Relaxed point defects in InSiAsO6 (C2)

Each is one defect in a periodic cell, named by the atoms that it adds and removes. Nearby atoms may have rearranged, and its site needn't be the most stable one. Unless it was free, the lattice is the bulk crystal's, which may come from another functional.

One O vacancy (As8In8O47Si8), relaxed in r2SCAN:
71
Lattice="-10.1146 0 0.016 -1.6792 9.2012 5.0699 0 18.4024 0" pbc="T T T"
Si -2.154 5.394 0.025
In -10.109 8.087 0.029
In -5.075 12.671 0.014
Si -2.177 14.632 0.031
Si -7.215 10 0.063
O -6.691 2.228 0.178
O -1.675 6.888 0.19
O -6.76 11.518 0.186
O -1.692 16.123 0.209
O -1.4 9.785 0.505
O -6.478 14.386 0.517
O -1.387 18.985 0.517
O -6.492 5.177 0.552
O -3.984 9.341 1.045
O -9.068 4.781 1.106
O -9.064 13.928 1.101
O -3.969 18.516 1.056
O -1.966 13.779 1.445
O -1.943 4.563 1.461
O -7.006 9.189 1.47
O -6.97 18.316 1.454
O -4.554 3.923 2.065
O -9.547 8.459 2.06
O -4.544 13.101 2.071
O -9.589 17.712 2.072
O -4.346 6.902 2.172
O -9.319 11.449 2.17
O -4.276 16.06 2.182
O -9.325 20.67 2.165
In -5.911 5.598 2.53
As -3.82 8.443 2.466
In -10.894 10.131 2.537
As -8.871 12.991 2.499
In -5.906 14.807 2.544
As -3.802 17.612 2.478
As -8.908 22.223 2.494
As -7.906 8.161 2.58
As -2.941 12.979 2.593
As -7.994 17.609 2.612
In -10.951 19.392 2.555
As -2.955 22.209 2.601
O -2.435 11.431 2.826
O -7.546 16.045 2.898
O -2.479 20.658 2.876
O -2.22 8.491 2.985
O -7.276 13.129 3.023
O -2.207 17.711 3.006
O -7.316 22.415 3.037
O -4.813 9.175 3.631
O -4.816 18.356 3.625
O -9.891 13.691 3.673
O -9.925 22.921 3.662
O -7.827 9.156 4.013
O -2.774 13.853 4.034
O -7.824 18.514 4.027
O -2.803 23.111 4.023
O -5.38 23.628 4.549
O -10.383 9.752 4.565
O -5.351 14.373 4.562
O -10.402 18.985 4.556
O -10.109 16.101 4.83
O -5.06 20.725 4.822
O -10.13 25.286 4.832
O -5.025 11.52 4.867
Si -9.676 14.603 5.046
Si -4.586 19.228 5.032
Si -8.837 9.921 5.063
Si -4.578 10.016 5.051
In -6.731 12.65 5.066
Si -9.684 23.793 5.073
In -1.677 26.492 5.061
